Relaxed structures from a DFT study of Cl substituting for Co at the coincidence interface of B20 CoSi(001) with N-terminated TiN(111)

They can include metastable forms and reference structures, such as a clean host or a free molecule. Learned potentials proposed many of the starting structures, and made any amorphous part.

A periodic cell (ClCo71N60Si72Ti45), relaxed in r2SCAN with the first 54 atoms held:
249
Lattice="8.7644 0 0 -4.3822 13.1466 0 0.7467 -0.1852 22.2947" pbc="T T T"
Ti 0.09 1.75 17.892
Ti 5.977 6.956 17.897
Ti 0.124 12.297 17.925
Ti 6.015 1.684 18.019
Ti 1.597 4.384 18.033
Ti 4.493 4.379 17.973
Ti 3.064 6.923 18.027
Ti 3.074 1.722 18.06
Ti 7.395 4.309 18.058
Ti 0.034 7.047 18.051
Ti 1.582 9.596 18.06
Ti 4.477 9.56 18.067
Ti -1.312 9.662 18.142
Ti -2.784 12.291 18.069
Ti 3.059 12.15 18.187
N 5.948 5.239 18.941
N 3.077 0.031 19.008
N 5.958 -0.015 18.958
N 1.532 2.603 18.969
N 4.574 2.638 19.04
N 7.462 2.602 19.043
N 3.011 5.203 19.038
N 0.084 5.272 19.012
N 8.906 0.105 19.114
N 4.559 7.703 19.064
N -1.406 7.953 19.092
N 0.186 10.664 19.104
N 1.567 7.877 19.211
N 3.033 10.432 19.178
N -2.846 10.471 19.238
Co 2.188 0.262 20.638
Si 5.327 7.133 20.629
Co -2.133 9.058 20.647
Co 2.132 9.245 20.639
Co 6.234 0.248 20.744
Si 5.294 2.733 20.652
Si 1.304 2.799 20.677
Si 0.887 11.247 20.675
Si -0.209 4.94 20.756
Co 2.172 4.979 20.778
Co 6.237 5.01 20.767
Si 1.281 7.085 20.806
Si -3.098 11.272 20.809
Si 8.546 0.301 20.894
Co 7.627 2.656 21.034
Co 3.392 11.308 21.538
Si 4.17 0.264 21.617
Si -0.113 9.065 21.648
Si 4.188 4.735 21.657
Co -0.956 6.961 21.7
Si 4.215 9.076 21.666
Co 3.294 2.582 21.787
Co 3.347 6.999 21.851
Co -1.056 11.274 21.852
Co 0.281 1.762 0.291
Co 4.83 1.87 0.492
Si 5.76 4.074 0.521
Si 1.231 4.099 0.624
Co 0.414 6.197 0.618
Co 4.819 10.538 0.614
Co 0.459 10.605 0.622
Si 1.318 12.812 0.597
Si -3.14 12.866 0.621
Co 4.824 6.243 0.661
Si 5.693 8.426 0.661
Si 1.283 8.489 0.705
Si 7.021 1.858 1.261
Si -1.689 6.193 1.44
Si 2.683 1.831 1.468
Co -0.844 3.946 1.51
Co 3.589 3.989 1.526
Si 2.689 6.229 1.541
Si 2.665 10.659 1.454
Co -0.821 12.768 1.539
Co 3.542 12.766 1.5
Co -0.821 8.369 1.558
Co 3.567 8.403 1.582
Si -1.684 10.598 1.558
Co 5.746 0.535 2.743
Co 1.342 0.526 2.769
Si 0.47 2.637 2.771
Si 4.897 2.651 2.772
Co 1.348 4.887 2.779
Co 5.755 4.883 2.755
Si 0.494 7.043 2.85
Si 4.89 7.041 2.848
Co 1.357 9.309 2.825
Co 5.737 9.287 2.825
Si 4.864 11.436 2.835
Si 0.496 11.447 2.85
Si 3.5 0.459 3.649
Si 7.87 0.473 3.611
Si -0.875 4.84 3.623
Si 3.509 4.842 3.632
Co 2.621 2.684 3.659
Co 7.015 2.681 3.651
Co -1.742 7.085 3.695
Co 2.631 7.096 3.709
Si -0.874 9.227 3.691
Si 3.489 9.252 3.683
Co -1.748 11.464 3.724
Co 2.638 11.479 3.697
Co 0.457 1.768 4.923
Co 4.847 1.775 4.92
Si 1.311 4.02 4.966
Si 5.712 4.014 4.955
Co 0.451 6.176 4.963
Co 4.828 6.163 4.952
Si 1.314 8.419 5.044
Si 5.706 8.409 5.024
Co 0.447 10.565 4.987
Co 4.814 10.556 4.984
Si -3.073 12.776 5.007
Si 1.306 12.771 5.013
Si 2.713 1.793 5.794
Si 7.084 1.806 5.785
Co -0.818 3.971 5.83
Co 3.56 3.952 5.809
Si -1.668 6.23 5.809
Si 2.689 6.228 5.817
Co -0.811 8.362 5.913
Co 3.55 8.373 5.887
Si -1.671 10.581 5.865
Si 2.664 10.616 5.869
Co -0.818 12.701 5.888
Co 3.548 12.716 5.882
Co 1.401 0.481 7.119
Co 5.773 0.466 7.108
Si 0.532 2.626 7.093
Si 4.944 2.631 7.095
Co 1.363 4.892 7.089
Co 5.8 4.882 7.061
Si 4.896 7.04 7.146
Co 5.79 9.251 7.143
Co 1.371 9.306 7.158
Si 4.865 11.384 7.175
Si 0.524 7.075 7.255
Si 0.486 11.387 7.38
Si 3.496 4.822 7.89
Si 7.812 0.4 8.047
Co 2.701 2.682 7.998
Co 7.092 2.716 7.977
Si -0.854 4.877 7.993
Co -1.728 7.028 8.032
Si 3.546 0.352 8.077
Co 2.635 7.068 8.064
Si 3.439 9.16 8.062
Co -1.711 11.315 8.096
Si -0.78 9.177 8.175
Co 2.511 11.481 8.383
Co 4.805 6.026 9.131
Co 0.422 1.749 9.162
Co 5.048 1.775 9.19
Si 1.186 3.97 9.22
Co 4.775 10.484 9.197
Si -3.116 12.696 9.21
Si 5.817 4.032 9.28
Co 0.559 6.11 9.313
Si 5.675 8.341 9.348
Co 0.391 10.417 9.974
Cl 3.339 2.63 10.074
Si 7.145 1.861 10.2
Co 3.663 8.095 10.228
Co -1.111 12.572 10.239
Si 1.264 12.812 10.156
Si 2.844 5.922 10.261
Co -1.053 8.083 10.259
Si 1.294 8.124 10.278
Si 2.79 10.294 10.337
Co 3.703 12.845 10.316
Co -0.704 4.069 10.387
Si 6.752 5.97 10.413
Si -2 10.39 10.36
Si 1.587 1.121 10.987
N 7.369 2.645 11.805
N 5.953 -0.08 11.939
N 2.96 5.31 11.918
N 2.946 0.142 11.951
N 9.007 0.07 11.973
N 0.024 5.193 11.984
N 5.996 5.416 11.984
N 1.525 7.869 12.037
N 4.462 7.942 11.99
N -2.751 10.508 11.973
N 2.996 10.547 12.046
N 0.146 10.565 11.96
N 1.549 2.501 12.108
N -1.368 7.902 12.085
N 4.51 2.64 12.176
Ti 0.073 8.859 12.945
Ti 7.419 0.867 12.979
Ti 4.49 0.962 13.027
Ti 0.101 3.531 12.957
Ti 3.016 3.551 12.953
Ti 5.917 3.569 12.994
Ti 1.489 6.133 13.041
Ti 4.491 6.228 12.955
Ti 3.039 8.769 12.999
Ti -1.313 11.483 12.959
Ti 4.532 11.451 12.972
Ti -1.335 6.208 13.13
Ti 5.938 8.778 13.068
Ti 1.553 11.412 13.114
Ti 1.579 0.845 13.369
N 5.979 1.759 14.28
N 1.559 4.364 14.278
N 4.479 4.429 14.263
N 7.412 4.367 14.298
N 0.112 7.021 14.348
N 3.006 7.027 14.3
N 5.93 7.043 14.318
N 1.56 9.637 14.346
N -1.34 9.664 14.326
N 4.486 9.653 14.319
N 0.106 12.276 14.322
N 3.063 12.271 14.29
N 0.077 1.741 14.356
N 3.062 1.764 14.369
N -2.808 12.211 14.354
Ti 5.991 0.008 15.501
Ti 1.586 2.646 15.532
Ti 4.496 2.617 15.51
Ti 7.417 2.644 15.463
Ti 3.033 5.276 15.482
Ti 5.954 5.293 15.499
Ti -1.334 7.922 15.538
Ti 1.561 7.904 15.545
Ti 4.469 7.883 15.541
Ti 0.104 10.51 15.546
Ti 8.851 -0.062 15.589
Ti 3.053 -0.024 15.553
Ti 0.105 5.24 15.565
Ti -2.802 10.531 15.551
Ti 3.054 10.51 15.564
N 4.513 0.905 16.727
N 7.417 0.863 16.712
N 0.098 3.516 16.706
N 3.035 3.506 16.726
N 5.968 3.507 16.691
N -1.329 6.146 16.719
N 1.558 6.144 16.746
N 4.474 6.116 16.713
N 1.608 11.385 16.747
N 1.59 0.858 16.753
N 3.028 8.742 16.796
N 0.105 8.795 16.794
N 5.959 8.785 16.761
N -1.358 11.376 16.778
N 4.494 11.36 16.825

A periodic cell (Co72N60Si72Ti45), relaxed in r2SCAN with the first 54 atoms held:
249
Lattice="8.7644 0 0 -4.3822 13.1466 0 0.7467 -0.1852 22.2947" pbc="T T T"
Ti 0.09 1.75 17.892
Ti 5.977 6.956 17.897
Ti 0.124 12.297 17.925
Ti 6.015 1.684 18.019
Ti 1.597 4.384 18.033
Ti 4.493 4.379 17.973
Ti 3.064 6.923 18.027
Ti 3.074 1.722 18.06
Ti 7.395 4.309 18.058
Ti 0.034 7.047 18.051
Ti 1.582 9.596 18.06
Ti 4.477 9.56 18.067
Ti -1.312 9.662 18.142
Ti -2.784 12.291 18.069
Ti 3.059 12.15 18.187
N 5.948 5.239 18.941
N 3.077 0.031 19.008
N 5.958 -0.015 18.958
N 1.532 2.603 18.969
N 4.574 2.638 19.04
N 7.462 2.602 19.043
N 3.011 5.203 19.038
N 0.084 5.272 19.012
N 8.906 0.105 19.114
N 4.559 7.703 19.064
N -1.406 7.953 19.092
N 0.186 10.664 19.104
N 1.567 7.877 19.211
N 3.033 10.432 19.178
N -2.846 10.471 19.238
Co 2.188 0.262 20.638
Si 5.327 7.133 20.629
Co -2.133 9.058 20.647
Co 2.132 9.245 20.639
Co 6.234 0.248 20.744
Si 5.294 2.733 20.652
Si 1.304 2.799 20.677
Si 0.887 11.247 20.675
Si -0.209 4.94 20.756
Co 2.172 4.979 20.778
Co 6.237 5.01 20.767
Si 1.281 7.085 20.806
Si -3.098 11.272 20.809
Si 8.546 0.301 20.894
Co 7.627 2.656 21.034
Co 3.392 11.308 21.538
Si 4.17 0.264 21.617
Si -0.113 9.065 21.648
Si 4.188 4.735 21.657
Co -0.956 6.961 21.7
Si 4.215 9.076 21.666
Co 3.294 2.582 21.787
Co 3.347 6.999 21.851
Co -1.056 11.274 21.852
Co 0.275 1.764 0.301
Co 4.823 1.869 0.51
Si 5.756 4.072 0.541
Si 1.227 4.096 0.643
Co 0.412 6.197 0.633
Co 4.814 10.541 0.625
Co 0.454 10.605 0.636
Si 1.315 12.816 0.612
Si -3.143 12.867 0.636
Co 4.821 6.238 0.676
Si 5.69 8.424 0.674
Si 1.281 8.487 0.72
Si 7.015 1.861 1.288
Si 2.674 1.838 1.486
Co -0.849 3.945 1.545
Co 3.583 3.988 1.548
Si -1.694 6.191 1.456
Si 2.66 10.663 1.47
Co 3.536 12.772 1.527
Si 2.683 6.228 1.556
Co -0.826 8.369 1.575
Co 3.562 8.401 1.597
Si -1.69 10.605 1.571
Co -0.828 12.775 1.558
Co 1.334 0.536 2.796
Co 5.733 0.543 2.771
Si 0.461 2.644 2.817
Si 4.883 2.653 2.816
Co 1.344 4.887 2.811
Co 5.747 4.884 2.79
Co 1.349 9.314 2.845
Co 5.731 9.292 2.844
Si 0.485 7.041 2.878
Si 4.882 7.038 2.874
Si 4.856 11.443 2.859
Si 0.487 11.455 2.875
Si 7.852 0.484 3.646
Si 3.494 0.471 3.685
Co 2.612 2.69 3.702
Co 6.996 2.691 3.703
Si -0.887 4.839 3.664
Si 3.502 4.837 3.674
Co -1.749 7.084 3.728
Co 2.621 7.093 3.741
Si -0.883 9.233 3.713
Si 3.479 9.254 3.703
Co 2.621 11.493 3.728
Co -1.757 11.48 3.754
Co 0.426 1.78 4.972
Co 4.825 1.778 4.988
Si 1.305 4.023 5.024
Si 5.688 4.007 5.025
Co 0.443 6.17 5.004
Co 4.821 6.161 4.99
Si 5.697 8.411 5.049
Co 0.433 10.578 5.015
Co 4.803 10.562 5.008
Si -3.089 12.789 5.038
Si 1.304 8.422 5.07
Si 1.291 12.791 5.078
Si 2.687 1.811 5.85
Si 7.048 1.825 5.861
Co 3.551 3.949 5.89
Co -0.836 3.971 5.887
Si -1.683 6.219 5.856
Si 2.685 6.217 5.863
Co -0.819 8.365 5.938
Co 3.54 8.372 5.913
Si -1.678 10.6 5.899
Si 2.649 10.62 5.891
Co 3.52 12.73 5.919
Co -0.829 12.729 5.966
Co 1.357 0.489 7.144
Co 5.773 4.864 7.141
Co 5.725 0.506 7.216
Si 0.52 2.66 7.163
Co 1.391 4.889 7.164
Si 4.884 7.03 7.178
Co 1.354 9.321 7.182
Co 5.781 9.257 7.164
Si 4.856 11.39 7.189
Si 4.857 2.605 7.282
Si 0.511 7.065 7.282
Si 0.464 11.416 7.43
Si 3.488 4.754 8.046
Si 7.811 0.422 8.067
Co 2.651 2.648 8.053
Co 7.036 2.73 8.087
Si -0.841 4.837 8.06
Co -1.734 7.022 8.066
Co 2.618 7.067 8.102
Si 3.422 9.165 8.078
Co -1.719 11.343 8.142
Si 3.491 0.477 8.182
Si -0.796 9.187 8.183
Co 2.486 11.513 8.421
Co 0.415 1.756 9.194
Co 4.811 6.093 9.185
Co 4.754 10.492 9.207
Si -3.159 12.679 9.221
Co 0.526 6.107 9.338
Si 1.411 3.942 9.438
Si 5.717 4.034 9.361
Si 5.658 8.358 9.366
Co 4.903 1.821 9.535
Co 0.359 10.443 9.981
Si 1.241 12.808 10.12
Si 7.137 1.855 10.219
Si 2.727 6.017 10.222
Co 3.638 8.127 10.245
Co -1.057 8.11 10.261
Si 1.259 8.162 10.272
Si 2.777 10.306 10.35
Co -1.128 12.68 10.258
Co 3.679 12.855 10.347
Co 3.656 3.925 10.409
Co -0.649 4.046 10.395
Si 6.825 5.978 10.389
Si -2.008 10.392 10.363
Si 1.546 1.095 10.969
N 4.447 2.658 11.761
N 7.383 2.652 11.797
N 3.016 5.25 11.832
N 1.606 13.043 11.904
N 2.92 0.121 11.982
N 9.012 0.068 11.978
N 1.572 2.485 12.044
N 0.046 5.182 11.956
N 6.025 5.438 11.951
N 1.539 7.863 12.024
N 4.472 7.946 11.985
N -2.744 10.518 11.975
N 0.152 10.563 11.967
N -1.354 7.906 12.088
N 3.002 10.548 12.053
Ti 4.504 1.023 12.802
Ti 0.109 3.512 12.94
Ti 3.004 3.511 12.946
Ti 0.087 8.851 12.948
Ti 7.424 0.862 12.988
Ti 5.928 3.572 12.968
Ti 1.51 6.106 13.014
Ti 4.523 6.224 12.958
Ti 3.052 8.76 12.998
Ti 4.54 11.445 12.978
Ti -1.301 11.476 12.982
Ti -1.32 6.192 13.117
Ti 5.951 8.776 13.06
Ti 1.557 11.405 13.119
Ti 1.592 0.847 13.36
N 5.949 1.775 14.197
N 4.484 4.412 14.214
N 0.08 1.747 14.339
N 3.089 1.768 14.308
N 1.564 4.353 14.26
N 7.41 4.365 14.263
N 0.133 7.009 14.332
N 3.016 7.012 14.28
N 5.943 7.038 14.307
N 1.566 9.635 14.346
N -1.332 9.662 14.328
N 4.493 9.654 14.319
N 0.113 12.279 14.311
N 3.065 12.277 14.287
N -2.805 12.213 14.357
Ti 7.41 2.648 15.448
Ti 3.069 -0.011 15.532
Ti 5.978 0.036 15.466
Ti 1.584 2.65 15.522
Ti 4.509 2.62 15.451
Ti 0.106 5.224 15.538
Ti 3.052 5.261 15.459
Ti 5.948 5.278 15.476
Ti -1.327 7.913 15.53
Ti 1.572 7.892 15.534
Ti 4.471 7.877 15.533
Ti 8.855 -0.058 15.586
Ti -2.798 10.527 15.553
Ti 0.111 10.497 15.554
Ti 3.054 10.512 15.566
N 1.594 0.862 16.745
N 4.515 0.913 16.714
N 7.415 0.869 16.7
N 0.101 3.51 16.698
N 3.039 3.502 16.707
N 5.967 3.504 16.675
N -1.325 6.138 16.708
N 1.561 6.133 16.732
N 4.477 6.111 16.708
N 1.608 11.392 16.741
N 3.031 8.738 16.794
N 0.109 8.789 16.792
N 5.965 8.78 16.758
N -1.353 11.384 16.77
N 4.496 11.363 16.823

A periodic cell (ClCo71N60Si72Ti45), relaxed in r2SCAN with the first 54 atoms held:
249
Lattice="8.7644 0 0 -4.3822 13.1466 0 0.7467 -0.1852 22.2947" pbc="T T T"
Ti 0.09 1.75 17.892
Ti 5.977 6.956 17.897
Ti 0.124 12.297 17.925
Ti 6.015 1.684 18.019
Ti 1.597 4.384 18.033
Ti 4.493 4.379 17.973
Ti 3.064 6.923 18.027
Ti 3.074 1.722 18.06
Ti 7.395 4.309 18.058
Ti 0.034 7.047 18.051
Ti 1.582 9.596 18.06
Ti 4.477 9.56 18.067
Ti -1.312 9.662 18.142
Ti -2.784 12.291 18.069
Ti 3.059 12.15 18.187
N 5.948 5.239 18.941
N 3.077 0.031 19.008
N 5.958 -0.015 18.958
N 1.532 2.603 18.969
N 4.574 2.638 19.04
N 7.462 2.602 19.043
N 3.011 5.203 19.038
N 0.084 5.272 19.012
N 8.906 0.105 19.114
N 4.559 7.703 19.064
N -1.406 7.953 19.092
N 0.186 10.664 19.104
N 1.567 7.877 19.211
N 3.033 10.432 19.178
N -2.846 10.471 19.238
Co 2.188 0.262 20.638
Si 5.327 7.133 20.629
Co -2.133 9.058 20.647
Co 2.132 9.245 20.639
Co 6.234 0.248 20.744
Si 5.294 2.733 20.652
Si 1.304 2.799 20.677
Si 0.887 11.247 20.675
Si -0.209 4.94 20.756
Co 2.172 4.979 20.778
Co 6.237 5.01 20.767
Si 1.281 7.085 20.806
Si -3.098 11.272 20.809
Si 8.546 0.301 20.894
Co 7.627 2.656 21.034
Co 3.392 11.308 21.538
Si 4.17 0.264 21.617
Si -0.113 9.065 21.648
Si 4.188 4.735 21.657
Co -0.956 6.961 21.7
Si 4.215 9.076 21.666
Co 3.294 2.582 21.787
Co 3.347 6.999 21.851
Co -1.056 11.274 21.852
Co 0.276 1.771 0.297
Co 4.823 1.879 0.498
Si 5.755 4.086 0.53
Si 1.229 4.109 0.63
Co 0.409 6.206 0.625
Co 4.812 10.547 0.619
Co 0.453 10.611 0.627
Si 1.314 12.821 0.601
Si -3.144 12.873 0.623
Co 4.819 6.251 0.667
Si 5.69 8.434 0.666
Si 1.281 8.495 0.71
Si 7.014 1.878 1.267
Si 2.676 1.85 1.474
Co -0.851 3.969 1.523
Co 3.581 4.009 1.535
Si -1.695 6.211 1.451
Si 2.66 10.674 1.458
Co -0.83 12.785 1.542
Co 3.533 12.785 1.507
Si 2.684 6.245 1.551
Co -0.826 8.385 1.567
Co 3.561 8.417 1.589
Si -1.691 10.613 1.564
Co 5.731 0.562 2.744
Co 1.324 0.554 2.769
Si 0.457 2.667 2.783
Si 4.887 2.678 2.784
Co 1.338 4.912 2.791
Co 5.744 4.907 2.772
Co 1.349 9.332 2.832
Co 5.725 9.311 2.834
Si 4.852 11.459 2.842
Si 0.484 7.065 2.865
Si 4.882 7.063 2.861
Si 0.485 11.469 2.854
Si 3.485 0.494 3.648
Si 7.848 0.509 3.618
Si -0.889 4.871 3.641
Co 2.604 2.723 3.663
Co 6.998 2.722 3.67
Si 3.501 4.869 3.652
Co -1.752 7.115 3.712
Co 2.619 7.123 3.725
Si -0.886 9.258 3.699
Si 3.48 9.28 3.694
Co -1.763 11.496 3.728
Co 2.626 11.507 3.703
Co 0.421 1.819 4.931
Co 4.816 1.814 4.93
Si 5.683 4.037 4.998
Si 1.301 4.064 4.991
Co 0.436 6.207 4.988
Co 4.82 6.2 4.971
Si 5.696 8.45 5.041
Co 0.427 10.604 4.993
Co 4.8 10.598 5.003
Si -3.102 12.816 4.999
Si 1.288 12.814 5.006
Si 1.304 8.457 5.056
Si 2.672 1.848 5.787
Si 7.055 1.866 5.83
Co 3.542 3.987 5.846
Si -1.688 6.266 5.835
Si 2.689 6.259 5.842
Co -0.849 4.018 5.865
Co -0.824 8.411 5.927
Co 3.537 8.414 5.904
Si -1.682 10.637 5.888
Si 2.65 10.661 5.883
Co -0.842 12.745 5.885
Co 3.523 12.76 5.884
Co 1.341 0.536 7.093
Co 5.714 0.524 7.079
Si 0.51 2.717 7.089
Co 1.386 4.943 7.129
Co 5.771 4.914 7.105
Si 4.848 2.621 7.212
Si 4.884 7.078 7.157
Co 5.79 9.315 7.161
Co 1.347 9.365 7.164
Si 4.865 11.467 7.206
Si 0.515 7.121 7.26
Si 0.455 11.467 7.428
Si 3.466 0.522 7.996
Co 2.65 2.69 8.019
Si 3.505 4.79 8.003
Si -0.858 4.901 8.036
Co -1.737 7.078 8.038
Si 7.784 0.45 8.052
Co 7.013 2.787 8.113
Co 2.625 7.109 8.082
Si 3.424 9.211 8.07
Si -0.796 9.242 8.178
Co -1.731 11.433 8.168
Co 2.509 11.518 8.362
Co 0.445 1.853 9.083
Co 4.81 6.139 9.159
Co 4.777 10.539 9.2
Si 1.368 4.078 9.336
Si 5.684 4.093 9.335
Co 0.525 6.187 9.312
Si -3.098 12.87 9.33
Si 5.664 8.395 9.354
Cl 5.079 1.186 9.942
Co 0.335 10.445 10.056
Si 2.753 6.031 10.224
Co 3.648 8.139 10.239
Co -1.1 12.892 10.225
Si 7.407 1.886 10.262
Co 3.581 3.864 10.331
Co -1.058 8.127 10.254
Si 1.272 8.179 10.294
Co 3.712 12.862 10.324
Si 2.213 1.943 10.387
Co -0.656 4.122 10.353
Si 6.784 6.021 10.404
Si 2.879 10.304 10.386
Si -2.024 10.419 10.365
Si 1.439 12.381 10.384
N 7.37 2.639 11.837
N 3.015 5.262 11.837
N 0.051 5.171 11.948
N 8.905 -0.077 12.02
N 1.59 2.476 11.979
N 4.456 2.754 11.966
N 6.019 5.424 11.965
N 1.539 7.844 12.037
N 4.47 7.921 11.994
N -2.728 10.494 11.991
N 0.171 10.513 12.03
N 3.07 0.016 12.053
N -1.353 7.875 12.083
N 2.991 10.5 12.107
N 1.566 12.954 12.062
Ti 7.435 0.812 12.948
Ti 0.128 3.505 12.931
Ti 4.494 0.944 13.002
Ti 3.022 3.526 12.974
Ti 5.908 3.556 12.95
Ti 1.508 6.091 13.015
Ti 4.515 6.201 12.986
Ti 3.054 8.72 13.017
Ti 0.086 8.806 12.974
Ti -1.283 11.448 12.983
Ti 4.535 11.397 13.004
Ti 1.566 0.824 13.105
Ti -1.322 6.168 13.134
Ti 5.955 8.747 13.055
Ti 1.573 11.344 13.23
N 5.968 1.758 14.242
N 4.488 4.408 14.249
N 0.098 1.711 14.29
N 3.054 1.75 14.296
N 1.556 4.346 14.264
N 7.421 4.352 14.27
N 0.13 6.993 14.343
N 3.014 6.995 14.297
N 5.947 7.025 14.319
N -1.334 9.638 14.349
N 4.498 9.629 14.337
N -2.8 12.225 14.331
N 3.065 12.245 14.338
N 1.567 9.594 14.387
N 0.109 12.257 14.364
Ti 7.414 2.634 15.44
Ti 3.043 -0.014 15.523
Ti 5.984 0.023 15.512
Ti 1.581 2.606 15.493
Ti 4.504 2.628 15.488
Ti 3.03 5.251 15.479
Ti 5.957 5.268 15.492
Ti -1.332 7.9 15.539
Ti 1.571 7.879 15.546
Ti 4.479 7.868 15.539
Ti 8.864 -0.062 15.568
Ti 0.113 5.212 15.553
Ti -2.799 10.494 15.57
Ti 0.098 10.489 15.58
Ti 3.064 10.481 15.606
N 1.591 0.859 16.737
N 4.505 0.905 16.716
N 7.425 0.863 16.704
N 0.104 3.5 16.692
N 3.031 3.491 16.71
N 5.969 3.492 16.681
N -1.325 6.127 16.716
N 1.56 6.123 16.746
N 4.477 6.099 16.71
N 3.032 8.72 16.806
N 0.107 8.777 16.801
N 5.966 8.771 16.765
N -1.36 11.383 16.774
N 1.611 11.382 16.758
N 4.502 11.36 16.824
